Relaxed structures from a DFT study of AlH3(NMe3) adsorbed on bare Rh(111)

They can include metastable forms and reference structures, such as a clean host or a free molecule. Learned potentials proposed many of the starting structures, and made any amorphous part.

A slab (AlC3H12NRh64), relaxed in r2SCAN+rVV10 with the first 32 atoms held:
81
Lattice="10.7142 0 0 -5.3571 9.2788 0 0 0 27" pbc="T T F"
Rh 0 1.546 5
Rh 2.679 1.546 5
Rh 5.357 1.546 5
Rh 8.036 1.546 5
Rh -1.339 3.866 5
Rh 1.339 3.866 5
Rh 4.018 3.866 5
Rh 6.696 3.866 5
Rh -2.679 6.186 5
Rh 0 6.186 5
Rh 2.679 6.186 5
Rh 5.357 6.186 5
Rh -4.018 8.506 5
Rh -1.339 8.506 5
Rh 1.339 8.506 5
Rh 4.018 8.506 5
Rh 1.339 0.773 7.187
Rh 4.018 0.773 7.187
Rh 6.696 0.773 7.187
Rh 9.375 0.773 7.187
Rh 0 3.093 7.187
Rh 2.679 3.093 7.187
Rh 5.357 3.093 7.187
Rh 8.036 3.093 7.187
Rh -1.339 5.413 7.187
Rh 1.339 5.413 7.187
Rh 4.018 5.413 7.187
Rh 6.696 5.413 7.187
Rh -2.679 7.732 7.187
Rh 0 7.732 7.187
Rh 2.679 7.732 7.187
Rh 5.357 7.732 7.187
Rh 2.659 0.004 9.345
Rh 5.353 -0.001 9.338
Rh 8.044 0.004 9.344
Rh 1.329 2.31 9.347
Rh 4.002 2.317 9.337
Rh 6.703 2.316 9.335
Rh 9.375 2.31 9.343
Rh -2.68 4.644 9.338
Rh -0.004 4.638 9.333
Rh 2.67 4.644 9.337
Rh 5.352 4.654 9.338
Rh -1.348 6.964 9.332
Rh 1.338 6.964 9.333
Rh 4.021 6.973 9.347
Rh 6.684 6.974 9.345
Rh 10.707 0.004 9.374
Rh 2.697 1.567 11.489
Rh 5.344 1.558 11.489
Rh 7.99 1.573 11.49
Rh -1.366 3.898 11.489
Rh 1.346 3.893 11.488
Rh 4.015 3.868 11.489
Rh 6.68 3.872 11.489
Rh -2.674 6.161 11.489
Rh -0.006 6.19 11.486
Rh 2.659 6.168 11.488
Rh 5.349 6.16 11.489
Rh -1.315 8.515 11.489
Rh 1.299 8.513 11.489
Rh -0.013 1.658 11.597
Rh -3.926 8.453 11.606
Rh 3.917 8.462 11.599
H -0.038 1.935 13.197
H -3.699 8.322 13.209
H 3.671 8.344 13.202
Al 10.708 0.007 13.274
N -0.005 0.017 15.249
H 2.094 0.216 15.346
H 1.201 1.747 15.341
H 9.488 1.736 15.345
H 8.609 0.197 15.356
H 4.475 7.379 15.359
H 6.248 7.388 15.361
C 1.209 0.726 15.724
C 9.491 0.716 15.729
C 5.359 7.894 15.736
H 1.223 0.738 16.818
H 9.483 0.729 16.823
H 5.358 7.886 16.83

A slab (AlC3H12NRh64), relaxed in r2SCAN+rVV10 with the first 32 atoms held:
81
Lattice="10.7142 0 0 -5.3571 9.2788 0 0 0 27" pbc="T T F"
Rh 0 1.546 5
Rh 2.679 1.546 5
Rh 5.357 1.546 5
Rh 8.036 1.546 5
Rh -1.339 3.866 5
Rh 1.339 3.866 5
Rh 4.018 3.866 5
Rh 6.696 3.866 5
Rh -2.679 6.186 5
Rh 0 6.186 5
Rh 2.679 6.186 5
Rh 5.357 6.186 5
Rh -4.018 8.506 5
Rh -1.339 8.506 5
Rh 1.339 8.506 5
Rh 4.018 8.506 5
Rh 1.339 0.773 7.187
Rh 4.018 0.773 7.187
Rh 6.696 0.773 7.187
Rh 9.375 0.773 7.187
Rh 0 3.093 7.187
Rh 2.679 3.093 7.187
Rh 5.357 3.093 7.187
Rh 8.036 3.093 7.187
Rh -1.339 5.413 7.187
Rh 1.339 5.413 7.187
Rh 4.018 5.413 7.187
Rh 6.696 5.413 7.187
Rh -2.679 7.732 7.187
Rh 0 7.732 7.187
Rh 2.679 7.732 7.187
Rh 5.357 7.732 7.187
Rh 2.665 0.002 9.336
Rh 5.367 0.003 9.334
Rh 1.332 2.321 9.328
Rh 4.02 2.319 9.335
Rh 6.694 2.319 9.337
Rh -0.01 4.635 9.336
Rh 2.676 4.648 9.336
Rh 5.357 4.644 9.345
Rh 8.033 4.636 9.334
Rh -1.345 6.963 9.332
Rh 1.343 6.971 9.336
Rh 4.011 6.966 9.338
Rh 6.686 6.966 9.334
Rh 8.04 0.009 9.37
Rh 10.696 0.006 9.355
Rh 9.367 2.309 9.356
Rh 0.018 1.565 11.515
Rh 2.668 1.552 11.486
Rh 5.326 1.556 11.487
Rh -1.338 3.896 11.489
Rh 1.331 3.87 11.488
Rh 4.001 3.868 11.49
Rh 6.677 3.889 11.492
Rh -2.68 6.194 11.487
Rh -0.01 6.192 11.485
Rh 2.664 6.173 11.485
Rh 5.358 6.173 11.491
Rh -3.997 8.508 11.491
Rh -1.347 8.51 11.483
Rh 1.309 8.501 11.487
Rh 7.997 1.598 11.635
Rh 4.038 8.464 11.628
H 7.709 1.985 13.162
H 4.229 8.027 13.156
Al 9.142 0.648 13.557
H 6.097 0.02 14.134
H 1.575 7.732 14.071
H -0.45 1.28 14.513
C 1.351 8.595 14.704
N 2.612 9.251 15.11
H 3.623 7.41 15.279
H 7.037 1.841 15.39
H 0.798 8.263 15.588
C 3.427 8.292 15.889
C 7.652 1.144 15.958
H 4.372 8.761 16.161
H 8.579 1.635 16.252
H 7.104 0.819 16.848
H 2.887 7.994 16.792

A slab (AlC3H12NRh64), relaxed in rev-vdW-DF2 with the first 32 atoms held:
81
Lattice="10.7806 0 0 -5.3903 9.3363 0 0 0 27.1674" pbc="T T F"
Rh 0 1.556 5.031
Rh 2.696 1.556 5.031
Rh 5.39 1.556 5.031
Rh 8.086 1.556 5.031
Rh -1.347 3.89 5.031
Rh 1.347 3.89 5.031
Rh 4.043 3.89 5.031
Rh 6.737 3.89 5.031
Rh -2.696 6.224 5.031
Rh 0 6.224 5.031
Rh 2.696 6.224 5.031
Rh 5.39 6.224 5.031
Rh -4.043 8.559 5.031
Rh -1.347 8.559 5.031
Rh 1.347 8.559 5.031
Rh 4.043 8.559 5.031
Rh 1.347 0.778 7.232
Rh 4.043 0.778 7.232
Rh 6.737 0.778 7.232
Rh 9.433 0.778 7.232
Rh 0 3.112 7.232
Rh 2.696 3.112 7.232
Rh 5.39 3.112 7.232
Rh 8.086 3.112 7.232
Rh -1.347 5.447 7.232
Rh 1.347 5.447 7.232
Rh 4.043 5.447 7.232
Rh 6.738 5.447 7.232
Rh -2.696 7.78 7.232
Rh 0 7.78 7.232
Rh 2.696 7.78 7.232
Rh 5.39 7.78 7.232
Rh 2.675 0.003 9.406
Rh 5.384 0.001 9.397
Rh 8.091 0.005 9.403
Rh 10.773 0.004 9.432
Rh 1.336 2.325 9.408
Rh 4.027 2.332 9.397
Rh 6.742 2.331 9.394
Rh 9.433 2.326 9.405
Rh -0.006 4.668 9.393
Rh 2.686 4.673 9.397
Rh 5.384 4.682 9.397
Rh 8.082 4.673 9.397
Rh -1.357 7.007 9.393
Rh 1.344 7.007 9.393
Rh 4.044 7.015 9.406
Rh 6.725 7.017 9.407
Rh 2.712 1.575 11.561
Rh 5.378 1.567 11.561
Rh 8.04 1.581 11.564
Rh -1.374 3.921 11.562
Rh 1.353 3.917 11.56
Rh 4.039 3.892 11.562
Rh 6.722 3.895 11.562
Rh -2.691 6.2 11.562
Rh -0.007 6.228 11.559
Rh 2.674 6.204 11.56
Rh 5.382 6.199 11.562
Rh -1.325 8.566 11.562
Rh 1.305 8.565 11.562
Rh -0.013 1.665 11.663
Rh -3.953 8.506 11.67
Rh 3.938 8.512 11.655
H -0.026 1.926 13.286
H -3.73 8.392 13.294
H 3.677 8.386 13.266
Al 5.372 9.334 13.351
N 5.321 9.305 15.346
H 8.596 0.14 15.394
H 9.476 1.693 15.438
H 4.437 7.376 15.386
H 6.222 7.385 15.436
H 2.037 0.168 15.505
H 1.134 1.709 15.507
C 9.473 0.658 15.805
C 5.316 7.887 15.802
C 1.133 0.673 15.871
H 9.431 0.651 16.906
H 5.285 7.852 16.903
H 1.118 0.662 16.973

A slab (AlC3H12NRh64), relaxed in vdW-DF2 with the first 32 atoms held:
81
Lattice="11.1738 0 0 -5.5869 9.6768 0 0 0 28.1583" pbc="T T F"
Rh 0 1.612 5.215
Rh 2.794 1.612 5.215
Rh 5.587 1.612 5.215
Rh 8.381 1.612 5.215
Rh -1.396 4.032 5.215
Rh 1.396 4.032 5.215
Rh 4.19 4.032 5.215
Rh 6.983 4.032 5.215
Rh -2.794 6.451 5.215
Rh 0 6.451 5.215
Rh 2.794 6.451 5.215
Rh 5.587 6.451 5.215
Rh -4.19 8.871 5.215
Rh -1.396 8.871 5.215
Rh 1.396 8.871 5.215
Rh 4.19 8.871 5.215
Rh 1.396 0.806 7.495
Rh 4.19 0.806 7.495
Rh 6.983 0.806 7.495
Rh 9.777 0.806 7.495
Rh 0 3.226 7.495
Rh 2.794 3.226 7.495
Rh 5.587 3.226 7.495
Rh 8.381 3.226 7.495
Rh -1.396 5.645 7.495
Rh 1.396 5.645 7.495
Rh 4.19 5.645 7.495
Rh 6.983 5.645 7.495
Rh -2.794 8.064 7.495
Rh 0 8.064 7.495
Rh 2.794 8.064 7.495
Rh 5.587 8.064 7.495
Rh 5.582 0.002 9.734
Rh 8.395 0.001 9.75
Rh 4.173 2.417 9.731
Rh 6.991 2.415 9.729
Rh 9.782 2.406 9.749
Rh -0.005 4.837 9.73
Rh 2.785 4.844 9.733
Rh 8.376 4.843 9.734
Rh 5.58 4.855 9.732
Rh -1.406 7.263 9.73
Rh 1.395 7.263 9.731
Rh 2.768 0.001 9.75
Rh 11.167 0.004 9.774
Rh 1.38 2.406 9.751
Rh -4.204 7.279 9.751
Rh 4.193 7.279 9.752
Rh 2.818 1.637 11.974
Rh 5.574 1.626 11.98
Rh 8.328 1.643 11.976
Rh 4.189 4.033 11.98
Rh 6.966 4.037 11.98
Rh -1.427 4.069 11.981
Rh 1.407 4.064 11.979
Rh -2.788 6.421 11.98
Rh 2.771 6.427 11.979
Rh 5.579 6.418 11.974
Rh -0.006 6.455 11.977
Rh -1.367 8.881 11.98
Rh 1.351 8.879 11.981
Rh -0.013 1.739 12.111
Rh -4.088 8.812 12.123
Rh 4.076 8.819 12.114
Al 11.164 0.01 13.815
H -0.032 1.868 13.782
H -3.99 8.758 13.798
H 3.968 8.765 13.789
N -0.015 0.033 15.858
H 9.035 0.186 15.982
H 2.099 0.281 15.986
H 9.887 1.742 15.959
H 1.176 1.797 15.972
H 4.728 7.757 16.004
H 6.502 7.798 16.016
C 9.908 0.725 16.348
C 1.202 0.778 16.354
C 5.6 8.291 16.377
H 9.903 0.744 17.441
H 1.205 0.79 17.447
H 5.592 8.3 17.47
